Relaxed structures from a DFT study of interstitial H in amorphous InGaZnO4

They can include metastable forms and reference structures, such as a clean host or a free molecule. Learned potentials proposed many of the starting structures, and made any amorphous part.

A periodic cell (Ga24HIn24O96Zn24, charge -1), relaxed in r2SCAN:
169
Lattice="12.9591 0 0 0 12.9591 0 0 0 12.9591" pbc="T T T"
Ga 9.124 12.243 0.002
O 7.582 0.4 0.198
O 10.415 0.575 0.223
Zn 1.147 10.188 0.195
O 3.293 5.747 0.276
In 10.165 2.602 0.413
In 5.319 6.194 0.381
Zn 11.264 9.79 0.556
Zn 8.759 8.314 0.796
In 12.005 6.899 0.973
O 0.449 0.921 1.153
O 7.66 6.792 1.19
O 2.737 9.703 1.156
Zn 11.81 12.723 1.19
O 9.606 4.394 1.264
O 12.621 10.959 1.322
O 6.676 2.533 1.556
In 2.513 4.278 1.568
O 10.465 8.31 1.573
In 4.348 11.016 1.567
O 3.489 12.901 1.585
O 6.029 9.542 1.66
O 8.945 11.261 1.697
Ga 7.152 0.796 1.967
O 3.998 2.912 2.01
Zn 1.661 12.605 2.099
O 5.523 5.376 2.25
O 0.785 7.026 2.244
Ga 7.318 10.726 2.326
O 0.577 3.952 2.39
O 10.979 2.404 2.535
O 6.195 12.232 2.454
Ga 5.618 3.569 2.666
In 2.213 8.414 2.658
Ga 3.707 1.303 2.815
H 10.393 1.69 2.856
O 11.471 5.963 2.949
Ga 7.588 6.357 2.991
O 4.074 7.686 3.044
O 8.616 0.82 3.094
In 0.055 2.035 3.072
O 11.623 12.547 3.183
In 10.101 4.389 3.327
Ga 0.404 5.568 3.292
Ga 12.538 10.923 3.274
O 1.396 11.194 3.356
Zn 9.733 12.185 3.412
O 1.975 1.244 3.499
O 2.751 5.207 3.531
O 8.003 4.65 3.627
Zn 10.594 7.862 3.647
Ga 4.498 6.009 3.823
O 4.19 10.727 3.796
In 5.431 9.011 3.924
O 11.902 9.355 3.947
O 7.374 9.88 3.926
O 5.061 1.282 4.062
O 6.268 6.978 4.146
O 8.785 7.304 4.146
O 5.277 4.122 4.449
Zn 5.278 12.31 4.429
In 8.637 2.134 4.748
O 1.928 8.883 4.687
Ga 2.44 10.818 4.925
O 12.949 1.718 5.137
O 0.524 5.475 5.113
O 9.64 11.642 5.249
Zn 7.031 4.585 5.315
O 10.899 4.031 5.36
O 3.015 12.601 5.411
Ga 1.765 1.128 5.468
Zn 7.988 10.679 5.544
In 2.417 4.726 5.641
O 11.263 7.221 5.605
Ga 7.443 7.695 5.563
O 3.979 6.268 5.717
In 12.86 8.928 5.795
O 6.689 12.171 5.766
In 4.883 2.487 5.891
O 2.764 2.682 5.887
O 0.624 10.924 5.943
O 7.04 2.716 6.041
Ga 11.832 5.488 5.953
O 5.919 8.783 6.047
Zn 11.515 2.289 6.281
In 3.02 8.08 6.363
O 8.614 8.902 6.509
O 9.622 1.458 6.564
O 7.061 6.069 6.582
O 3.399 10.158 6.61
Ga 9.86 12.54 6.801
Ga 10.2 7.997 6.924
O 1.132 7.918 7.175
O 1.345 0.371 7.287
O 11.375 9.35 7.299
O 4.781 0.969 7.405
Ga 5.315 6.015 7.391
Ga 0.101 11.893 7.361
O 4.803 4.199 7.495
In 3.386 12.164 7.453
Ga 6.372 12.717 7.46
O 11.477 12.758 7.643
Zn 8.052 2.33 7.674
O 2.061 5.067 7.736
O 12.165 5.47 7.749
O 4.277 7.465 8.025
In 5.298 9.468 8.001
O 8.67 11.739 8.01
O 12.443 2.454 8.156
O 9.623 6.811 8.188
Zn 8.536 9.805 8.347
O 5.285 11.507 8.295
Zn 8.075 5.678 8.393
O 7.097 0.944 8.678
Zn 1.398 1.695 8.7
Ga 3.359 4.192 8.675
In 0.815 6.551 8.659
O 8.391 3.818 8.777
Ga 12.168 4.075 8.901
O 0.077 11.059 9.082
Zn 11.584 0.973 9.235
O 6.255 6.067 9.154
O 6.997 9.091 9.202
Zn 11.84 9.536 9.155
O 3.005 2.511 9.291
O 2.685 12.343 9.395
In 4.951 1.528 9.512
Zn 8.532 12.955 9.621
O 12.268 7.691 9.839
O 9.9 9.28 9.821
O 4.064 9.465 9.82
O 9.855 1.419 9.861
O 10.791 4.415 10.112
Ga 9.353 3.176 10.178
O 0.434 4.646 10.187
O 3.862 5.18 10.21
In 10.3 7.013 10.17
In 3.993 7.434 10.155
Ga 1.085 12.03 10.26
O 0.327 0.815 10.428
Zn 5.906 4.663 10.433
O 1.962 7.06 10.431
Zn 7.025 7.599 10.383
O 5.957 2.8 10.742
O 8.451 6.406 10.827
In 3.863 11.248 10.811
O 4.953 0.06 10.897
Ga 9.02 10.13 11.182
O 8.174 11.808 11.158
Zn 0.471 7.673 11.45
In 2.175 5.097 11.546
Ga 12.021 4.814 11.645
O 1.828 11.274 11.728
O 5.428 7.599 11.761
O 8.735 3.246 11.912
Zn 6.37 12.451 11.957
O 10.747 6.166 12.232
O 7.949 9.05 12.21
In 0.643 1.908 12.27
O 11.908 3.107 12.342
O 10.295 10.868 12.298
O 6.531 4.847 12.355
Zn 6.74 2.828 12.506
O 0.354 5.861 12.534
O 5.139 10.947 12.507
O 2.065 3.299 12.617
Zn 6.03 9.256 12.63
In 8.604 5.385 12.671
O 12.802 8.695 12.862

A periodic cell (Ga24HIn24O96Zn24, charge -1), relaxed in HSE06:
169
Lattice="12.9591 0 0 0 12.9591 0 0 0 12.9591" pbc="T T T"
Ga 9.098 12.238 0.014
O 7.554 0.399 0.201
O 10.387 0.566 0.241
Zn 1.152 10.175 0.191
O 3.298 5.742 0.252
In 5.32 6.171 0.345
In 10.179 2.589 0.395
Zn 11.287 9.791 0.538
Zn 8.773 8.329 0.775
In 12.004 6.894 0.968
O 0.45 0.923 1.158
O 7.685 6.804 1.18
O 2.705 9.701 1.209
Zn 11.802 12.737 1.212
O 9.605 4.346 1.262
O 12.633 10.964 1.316
O 6.662 2.534 1.56
In 2.54 4.307 1.576
O 10.483 8.304 1.551
In 4.319 11.01 1.57
O 3.468 12.894 1.586
O 5.987 9.543 1.658
O 8.89 11.233 1.676
Ga 7.12 0.792 1.97
O 3.997 2.915 1.999
Zn 1.651 12.608 2.127
O 5.477 5.397 2.22
O 0.758 7.029 2.262
Ga 7.263 10.736 2.314
O 0.617 3.976 2.391
O 6.135 12.231 2.416
O 11.067 2.364 2.472
Ga 5.611 3.599 2.642
In 2.192 8.399 2.69
Ga 3.712 1.305 2.798
H 10.523 1.665 2.864
O 11.435 5.921 2.937
Ga 7.612 6.449 2.989
In 0.111 2.082 3.072
O 4.047 7.713 3.099
O 8.507 0.731 3.154
O 11.56 12.489 3.172
In 10.063 4.317 3.349
Ga 0.349 5.569 3.293
Ga 12.517 10.907 3.262
O 1.357 11.224 3.399
Zn 9.68 12.158 3.426
O 1.991 1.256 3.499
O 2.789 5.207 3.532
O 7.997 4.764 3.591
Zn 10.608 7.854 3.648
Ga 4.51 6.028 3.821
O 4.167 10.739 3.803
O 7.314 9.929 3.928
In 5.402 9.035 3.951
O 11.919 9.34 3.961
O 5.038 1.27 4.064
O 6.261 7.019 4.127
O 8.771 7.407 4.145
O 5.291 4.125 4.426
Zn 5.293 12.306 4.417
In 8.703 2.158 4.701
O 1.916 8.892 4.703
Ga 2.422 10.822 4.939
O 0.007 1.716 5.119
O 0.554 5.503 5.103
Zn 7.055 4.572 5.27
O 9.642 11.61 5.271
O 10.976 4.051 5.39
O 2.99 12.599 5.437
Ga 1.777 1.142 5.475
Zn 7.979 10.678 5.55
In 2.438 4.74 5.625
O 11.266 7.217 5.616
Ga 7.431 7.711 5.564
O 3.983 6.284 5.722
In 12.86 8.939 5.815
O 6.668 12.153 5.784
In 4.903 2.49 5.87
O 2.785 2.7 5.869
O 7.052 2.706 6
Ga 11.878 5.505 5.972
O 0.638 10.907 6
O 5.917 8.79 6.059
Zn 11.524 2.302 6.266
In 3.02 8.084 6.369
O 9.629 1.435 6.549
O 8.61 8.889 6.532
O 7.06 6.068 6.553
O 3.401 10.148 6.616
Ga 9.865 12.532 6.803
Ga 10.196 7.984 6.927
O 1.14 7.913 7.175
O 1.344 0.387 7.301
O 11.377 9.322 7.313
O 4.775 0.983 7.407
Ga 5.326 6.019 7.382
Ga 0.11 11.907 7.385
O 4.808 4.211 7.485
In 3.381 12.158 7.453
Ga 6.343 12.731 7.456
Zn 8.067 2.316 7.628
O 11.483 12.76 7.641
O 2.07 5.072 7.725
O 12.194 5.484 7.768
O 4.291 7.463 8.032
In 5.296 9.47 8.008
O 8.703 11.728 8.029
O 12.452 2.465 8.171
O 9.626 6.806 8.202
Zn 8.089 5.646 8.336
O 5.268 11.506 8.278
Zn 8.535 9.799 8.358
O 7.101 0.942 8.656
Zn 1.406 1.7 8.719
Ga 3.368 4.2 8.66
In 0.831 6.558 8.657
O 8.421 3.796 8.751
Ga 12.184 4.085 8.908
O 6.292 6.048 9.138
O 0.051 11.078 9.109
Zn 11.589 0.979 9.227
O 6.986 9.089 9.202
Zn 11.827 9.537 9.165
O 3.023 2.521 9.283
O 2.672 12.315 9.384
In 4.954 1.528 9.51
Zn 8.534 12.955 9.612
O 12.258 7.68 9.843
O 9.891 9.274 9.843
O 4.069 9.46 9.824
O 9.865 1.414 9.869
O 10.805 4.405 10.113
In 3.981 7.439 10.149
Ga 9.366 3.17 10.165
O 0.445 4.638 10.2
O 3.861 5.187 10.2
In 10.297 7.008 10.175
Ga 1.085 12.03 10.271
Zn 5.908 4.657 10.425
O 1.964 7.052 10.421
Zn 7.029 7.58 10.365
O 0.35 0.819 10.46
O 5.947 2.794 10.74
In 3.855 11.243 10.8
O 4.954 0.042 10.864
O 8.473 6.444 10.889
Ga 9.012 10.139 11.191
O 8.172 11.816 11.164
Zn 0.456 7.638 11.447
In 2.179 5.086 11.54
Ga 12.032 4.802 11.65
O 1.837 11.254 11.718
O 5.414 7.587 11.752
O 8.751 3.244 11.897
Zn 6.352 12.432 11.958
O 10.768 6.144 12.239
O 7.931 9.085 12.221
In 0.656 1.913 12.291
O 11.921 3.094 12.336
O 6.55 4.842 12.349
O 10.281 10.868 12.309
Zn 6.761 2.821 12.498
O 0.362 5.853 12.538
O 5.102 10.941 12.504
O 2.063 3.306 12.624
Zn 6.01 9.253 12.63
In 8.619 5.371 12.693
O 12.811 8.682 12.856

A periodic cell (Ga24HIn24O96Zn24, charge -1), relaxed in r2SCAN:
169
Lattice="12.9591 0 0 0 12.9591 0 0 0 12.9591" pbc="T T T"
O 7.537 0.427 0.149
O 10.41 0.608 0.24
Zn 1.131 10.169 0.186
O 3.346 5.741 0.257
In 5.389 6.123 0.315
Zn 11.239 9.783 0.502
In 10.252 2.638 0.614
Zn 8.739 8.274 0.785
In 12.007 6.882 0.948
O 0.424 0.929 1.136
O 2.728 9.704 1.142
Zn 11.812 12.712 1.149
O 7.658 6.763 1.201
O 9.703 4.535 1.265
O 12.599 10.939 1.3
O 6.643 2.568 1.543
O 10.468 8.302 1.528
In 4.32 11.043 1.546
In 2.525 4.32 1.573
O 3.45 12.927 1.595
O 6.011 9.586 1.659
O 8.929 11.392 1.667
Ga 7.073 0.826 1.9
O 4.002 2.952 2.036
Zn 1.618 12.639 2.122
O 5.585 5.373 2.238
O 0.817 7.014 2.198
Ga 7.315 10.791 2.27
O 0.623 3.975 2.42
O 6.143 12.264 2.424
O 10.937 2.494 2.626
In 2.231 8.403 2.644
Ga 5.635 3.579 2.715
Ga 3.651 1.351 2.804
O 11.486 6.011 2.958
Ga 7.612 6.283 3.002
O 8.46 0.929 3.108
In 12.888 2.064 3.077
O 4.077 7.7 3.071
Ga 12.526 10.893 3.238
Zn 9.784 12.426 3.217
O 11.664 12.539 3.176
In 10.169 4.336 3.314
Ga 0.38 5.593 3.276
O 1.379 11.184 3.34
O 1.911 1.276 3.481
O 2.845 5.208 3.54
Zn 10.591 7.847 3.616
O 8.113 4.605 3.652
Ga 4.577 6.026 3.836
In 5.471 9.043 3.845
O 4.154 10.717 3.777
O 7.403 9.979 3.883
O 11.852 9.37 3.962
O 5.01 1.308 4.063
O 6.29 7.037 4.08
O 8.789 7.32 4.123
Zn 5.073 12.336 4.424
O 5.424 4.151 4.496
O 1.887 8.864 4.674
Ga 2.405 10.795 4.911
In 8.017 0.977 5.075
O 0.544 5.55 5.098
O 12.911 1.698 5.151
O 9.35 12.055 5.178
O 10.964 4.032 5.295
Ga 1.733 1.144 5.435
Zn 7.381 4.406 5.434
O 3.011 12.598 5.378
Ga 7.449 7.729 5.51
Zn 7.962 10.674 5.549
In 2.419 4.759 5.608
O 11.26 7.224 5.613
O 3.998 6.29 5.718
O 6.653 12.371 5.719
In 12.848 8.914 5.786
In 4.838 2.558 5.892
O 2.726 2.703 5.866
Ga 11.844 5.492 5.925
O 0.612 10.919 5.936
O 6.964 2.466 6.03
O 6.003 8.935 5.981
Zn 11.421 2.295 6.202
In 2.997 8.07 6.356
O 7 6.158 6.48
O 8.646 8.954 6.47
O 9.554 1.479 6.567
O 3.362 10.15 6.582
H 8.633 4.28 6.716
Ga 10.198 7.999 6.924
Ga 9.893 12.574 6.872
O 1.118 7.931 7.188
O 1.356 0.369 7.269
Ga 5.339 6.019 7.34
O 11.359 9.375 7.288
O 4.682 1.011 7.437
Ga 0.119 11.887 7.361
In 3.338 12.154 7.44
O 4.808 4.198 7.483
Ga 6.264 12.838 7.477
O 11.509 12.777 7.636
Zn 8.086 2.536 7.685
O 2.071 5.095 7.704
O 12.143 5.459 7.724
O 4.319 7.477 8.002
In 5.308 9.458 7.965
O 8.691 11.715 7.981
O 12.418 2.454 8.127
Zn 8.184 5.475 8.054
O 9.576 6.834 8.191
O 5.273 11.5 8.164
Zn 8.545 9.785 8.352
O 7.114 1.013 8.623
Zn 1.358 1.757 8.628
Ga 3.366 4.239 8.671
In 0.797 6.537 8.651
Ga 12.131 4.069 8.882
O 6.367 6.012 9.053
O 0.069 11.067 9.079
O 8.105 3.795 9.165
O 6.987 9.11 9.191
Zn 11.834 9.537 9.151
Zn 11.603 0.99 9.257
O 2.94 2.563 9.286
O 2.673 12.33 9.39
In 4.843 1.553 9.547
Zn 8.483 0.015 9.574
O 9.853 1.398 9.825
O 12.249 7.689 9.813
O 9.892 9.301 9.828
O 4.06 9.457 9.781
O 10.749 4.378 10.084
In 3.994 7.422 10.14
O 0.412 4.654 10.152
O 3.875 5.212 10.181
In 10.276 7.021 10.164
Zn 6.999 7.514 10.23
Ga 9.36 3.111 10.309
Zn 6.232 4.53 10.262
Ga 1.072 12.048 10.259
O 0.324 0.828 10.427
O 1.955 7.066 10.408
O 5.823 2.767 10.829
In 3.827 11.209 10.809
O 4.987 12.931 10.782
O 8.474 6.643 11.024
O 8.183 11.841 11.121
Ga 9.021 10.151 11.197
Zn 0.459 7.648 11.431
In 2.213 5.093 11.53
Ga 12.044 4.801 11.626
O 5.447 7.589 11.729
O 1.806 11.272 11.723
Zn 6.364 12.418 11.916
O 8.792 3.178 12.05
O 10.808 6.152 12.176
In 0.642 1.93 12.273
O 11.898 3.102 12.322
O 6.624 4.83 12.265
O 10.32 10.927 12.265
O 7.94 9.256 12.361
Zn 6.765 2.82 12.51
O 0.393 5.843 12.523
O 5.108 10.943 12.495
O 2.079 3.305 12.613
Zn 6.005 9.237 12.615
In 8.649 5.383 12.681
O 12.787 8.686 12.83
Ga 9.119 12.304 12.904

A periodic cell (Ga24HIn24O96Zn24, charge -1), relaxed in HSE06:
169
Lattice="12.9591 0 0 0 12.9591 0 0 0 12.9591" pbc="T T T"
O 7.513 0.431 0.154
O 3.347 5.723 0.24
Zn 1.141 10.162 0.184
O 10.39 0.61 0.268
In 5.382 6.085 0.282
Zn 11.262 9.791 0.493
In 10.271 2.639 0.607
Zn 8.747 8.264 0.774
In 12.022 6.898 0.935
O 0.417 0.941 1.143
O 7.686 6.748 1.205
O 2.713 9.708 1.181
Zn 11.808 12.723 1.173
O 9.696 4.511 1.257
O 12.615 10.945 1.3
O 6.63 2.569 1.55
O 10.484 8.303 1.508
In 2.539 4.322 1.566
In 4.303 11.04 1.553
O 3.44 12.917 1.61
O 5.988 9.602 1.667
O 8.888 11.403 1.672
Ga 7.071 0.834 1.908
O 3.993 2.946 2.025
Zn 1.609 12.651 2.144
O 5.56 5.381 2.214
O 0.818 7.027 2.201
Ga 7.281 10.807 2.277
O 0.648 3.987 2.41
O 6.126 12.283 2.425
O 10.97 2.514 2.611
Ga 5.615 3.593 2.697
In 2.234 8.396 2.665
Ga 3.649 1.351 2.803
O 11.492 6.007 2.932
Ga 7.637 6.309 3.007
O 8.441 0.931 3.131
In 12.912 2.099 3.078
O 4.07 7.715 3.109
Ga 12.522 10.885 3.235
Zn 9.754 12.41 3.23
O 11.63 12.502 3.174
In 10.183 4.335 3.299
Ga 0.38 5.599 3.262
O 1.36 11.207 3.37
O 1.914 1.29 3.483
O 2.86 5.205 3.534
Zn 10.603 7.848 3.609
O 8.149 4.644 3.658
Ga 4.58 6.033 3.832
O 4.152 10.721 3.783
In 5.463 9.052 3.861
O 7.371 10.002 3.888
O 11.863 9.366 3.975
O 4.986 1.31 4.075
O 6.294 7.041 4.068
O 8.785 7.366 4.118
Zn 5.078 12.34 4.424
O 5.429 4.15 4.479
O 1.882 8.87 4.678
Ga 2.397 10.796 4.92
In 8.013 0.975 5.092
O 12.922 1.703 5.137
O 0.549 5.529 5.077
O 9.338 12.05 5.192
O 10.975 4.035 5.279
Ga 1.741 1.154 5.436
Zn 7.374 4.411 5.416
O 2.999 12.597 5.393
Ga 7.444 7.733 5.509
In 2.426 4.77 5.6
O 11.262 7.211 5.613
Zn 7.965 10.665 5.552
O 3.989 6.3 5.715
O 6.653 12.39 5.728
In 12.85 8.921 5.796
In 4.839 2.563 5.888
O 2.736 2.718 5.852
Ga 11.857 5.486 5.917
O 6.957 2.47 6.023
O 6.006 8.934 5.985
O 0.62 10.907 5.971
Zn 11.425 2.294 6.186
In 2.998 8.075 6.355
O 6.997 6.162 6.471
O 8.65 8.94 6.48
O 9.552 1.47 6.557
O 3.354 10.143 6.579
H 8.64 4.274 6.717
Ga 10.201 7.981 6.92
Ga 9.895 12.573 6.875
O 1.122 7.912 7.17
O 1.36 0.378 7.272
Ga 5.345 6.023 7.341
O 11.361 9.349 7.29
Ga 0.125 11.9 7.369
In 3.337 12.144 7.436
O 4.676 1.022 7.454
O 4.801 4.21 7.474
Ga 6.243 12.852 7.477
O 11.517 12.793 7.615
Zn 8.077 2.531 7.684
O 2.067 5.093 7.693
O 12.157 5.452 7.715
Zn 8.195 5.474 8.042
O 4.327 7.48 8.001
In 5.319 9.45 7.973
O 8.732 11.697 7.999
O 12.423 2.461 8.14
O 5.265 11.489 8.127
O 9.586 6.833 8.204
Zn 8.555 9.77 8.362
O 7.129 0.996 8.61
Zn 1.358 1.764 8.63
In 0.8 6.537 8.638
Ga 3.364 4.247 8.661
Ga 12.138 4.076 8.884
O 6.377 5.999 9.049
Zn 11.824 9.54 9.149
O 0.042 11.091 9.09
O 8.121 3.787 9.171
O 6.989 9.093 9.185
Zn 11.612 0.988 9.254
O 2.944 2.571 9.279
O 2.667 12.297 9.377
Zn 8.494 0.003 9.571
In 4.814 1.548 9.564
O 9.864 1.389 9.831
O 12.239 7.683 9.802
O 4.082 9.449 9.789
O 9.888 9.303 9.857
O 10.762 4.361 10.087
In 3.984 7.42 10.133
Zn 6.289 4.497 10.243
O 0.412 4.666 10.153
O 3.847 5.223 10.171
In 10.272 7.036 10.172
Zn 7 7.497 10.234
Ga 9.376 3.1 10.309
Ga 1.074 12.047 10.261
O 1.95 7.074 10.387
O 0.337 0.825 10.452
O 5.821 2.749 10.822
In 3.819 11.194 10.804
O 4.98 12.908 10.758
O 8.488 6.653 11.049
O 8.178 11.846 11.135
Ga 9.012 10.159 11.217
Zn 0.445 7.634 11.411
In 2.205 5.094 11.522
Ga 12.048 4.802 11.623
O 5.43 7.576 11.733
O 1.814 11.251 11.707
Zn 6.347 12.405 11.918
O 8.806 3.173 12.046
O 10.822 6.152 12.173
In 0.644 1.934 12.286
O 11.91 3.104 12.324
O 6.642 4.819 12.255
O 10.301 10.933 12.289
O 7.929 9.258 12.369
Zn 6.781 2.806 12.505
O 0.396 5.847 12.516
O 5.082 10.938 12.499
O 2.069 3.311 12.603
Zn 5.992 9.232 12.624
In 8.656 5.373 12.685
O 12.796 8.687 12.814
Ga 9.101 12.313 12.918

A periodic cell (Ga24HIn24O96Zn24, charge -1), relaxed in r2SCAN:
169
Lattice="12.9591 0 0 0 12.9591 0 0 0 12.9591" pbc="T T T"
Ga 9.097 12.275 0.005
O 7.552 0.458 0.206
Zn 1.246 10.211 0.228
O 10.362 0.608 0.273
O 3.366 5.766 0.257
Zn 11.409 9.831 0.34
In 5.407 6.234 0.473
In 10.21 2.658 0.591
In 12.128 6.915 0.849
O 0.405 0.942 1.127
Zn 8.797 8.605 1.101
O 7.681 6.93 1.205
O 2.813 9.673 1.18
Zn 11.787 12.732 1.162
O 9.48 4.466 1.337
O 10.686 8.34 1.314
O 12.675 10.982 1.288
O 3.407 -0.001 1.546
O 6.747 2.625 1.627
In 2.521 4.34 1.554
In 4.32 11.086 1.587
O 8.872 11.206 1.644
O 6.082 9.608 1.805
O 4.031 2.987 1.925
Ga 7.064 0.854 1.97
Zn 1.596 12.664 2.114
O 0.882 7.022 2.188
O 6.013 12.334 2.35
O 0.633 3.989 2.397
O 5.599 5.449 2.352
Ga 7.251 10.938 2.44
O 10.942 2.508 2.598
Ga 3.636 1.402 2.729
Ga 5.6 3.611 2.689
In 2.303 8.392 2.69
O 11.524 5.996 2.866
In 12.893 2.08 3.053
Ga 7.838 6.805 3.051
O 4.165 7.713 3.193
Ga 12.555 10.914 3.236
O 11.646 12.527 3.153
O 8.333 0.59 3.26
In 10.163 4.368 3.334
Ga 0.413 5.6 3.259
O 8.944 8.344 3.32
Zn 10.841 7.834 3.392
O 1.397 11.229 3.361
Zn 9.78 12.331 3.378
O 1.926 1.333 3.452
O 2.837 5.21 3.547
O 4.121 10.77 3.814
Ga 4.55 6.007 3.885
O 11.955 9.348 3.94
O 4.982 1.427 3.998
In 5.466 9.153 3.978
O 8.511 5.453 4.079
O 7.173 10.428 4.203
O 6.512 7.266 4.263
Zn 4.969 12.47 4.426
O 5.418 4.199 4.483
In 8.649 2.178 4.588
O 1.935 8.882 4.692
Zn 8.935 9.757 4.726
Ga 2.374 10.829 4.957
O 12.949 1.685 5.126
O 0.555 5.541 5.082
O 9.754 11.443 5.14
Zn 7.228 4.626 5.274
H 7.01 11.697 5.268
Ga 1.769 1.179 5.42
O 10.986 3.968 5.371
O 3.016 12.647 5.382
O 11.176 7.128 5.511
In 2.418 4.729 5.624
O 6.543 12.486 5.656
O 4.018 6.243 5.769
In 12.85 8.895 5.8
In 4.947 2.533 5.918
O 2.804 2.696 5.873
Ga 11.867 5.446 5.923
O 0.552 10.912 5.917
O 7.085 2.783 6.04
Ga 7.047 7.687 6.005
Zn 11.49 2.22 6.239
O 5.593 8.799 6.179
O 9.592 1.347 6.39
In 3.079 8.113 6.358
O 8.58 8.668 6.399
O 6.934 6 6.745
O 3.265 10.228 6.658
Ga 9.786 12.429 6.668
Ga 10.181 7.79 6.923
O 1.152 7.887 7.135
O 1.33 0.353 7.268
O 11.278 9.227 7.253
Ga 0.067 11.904 7.331
O 4.824 0.971 7.406
Ga 5.208 5.921 7.543
In 3.401 12.23 7.452
Ga 6.487 12.665 7.489
Zn 8.119 2.328 7.615
O 4.774 4.111 7.592
O 11.373 12.656 7.612
O 2.042 5 7.72
O 12.166 5.471 7.726
O 8.489 11.745 7.879
O 12.408 2.407 8.126
O 4.19 7.417 8.11
O 9.575 6.714 8.236
In 5.19 9.473 8.158
O 5.315 11.503 8.238
Zn 8.51 9.807 8.26
Zn 8.003 5.624 8.607
In 0.842 6.521 8.621
O 7.131 0.973 8.667
Zn 1.356 1.647 8.713
Ga 3.282 4.098 8.707
O 8.383 3.755 8.829
Ga 12.161 4.045 8.854
O 7.012 8.967 9.077
Zn 11.791 9.534 9.094
O 0.044 11.047 9.053
Zn 11.553 0.917 9.185
O 2.979 2.418 9.322
O 6.157 6.065 9.299
O 2.682 12.278 9.389
In 5.006 1.536 9.502
Zn 8.514 12.951 9.628
O 9.85 1.381 9.843
O 12.27 7.699 9.786
O 9.854 9.313 9.778
O 4.073 9.432 9.953
O 10.801 4.367 10.077
O 0.445 4.595 10.14
Ga 9.366 3.133 10.235
O 3.831 5.092 10.225
In 10.318 7.003 10.18
In 4.05 7.365 10.242
Ga 1.072 12.002 10.237
O 0.304 0.785 10.406
O 2.002 7.018 10.373
Zn 5.843 4.622 10.55
Zn 7.043 7.656 10.48
O 4.989 0.019 10.843
O 5.969 2.762 10.818
O 8.45 6.403 10.81
In 3.843 11.257 10.877
Ga 9.037 10.14 11.205
O 8.151 11.811 11.157
Zn 0.545 7.713 11.338
Ga 12.03 4.772 11.591
In 2.184 5.07 11.55
O 1.831 11.312 11.736
O 5.475 7.641 11.844
O 8.804 3.256 11.976
Zn 6.355 12.469 11.992
O 10.783 6.128 12.174
O 10.33 10.956 12.24
In 0.624 1.909 12.254
O 8.01 9.076 12.286
O 11.895 3.107 12.357
O 6.565 4.864 12.415
Zn 6.863 2.843 12.543
O 0.386 5.851 12.45
O 2.054 3.293 12.626
O 5.153 10.949 12.557
In 8.626 5.481 12.719
O 0.008 8.735 12.757
Zn 6.112 9.289 12.765
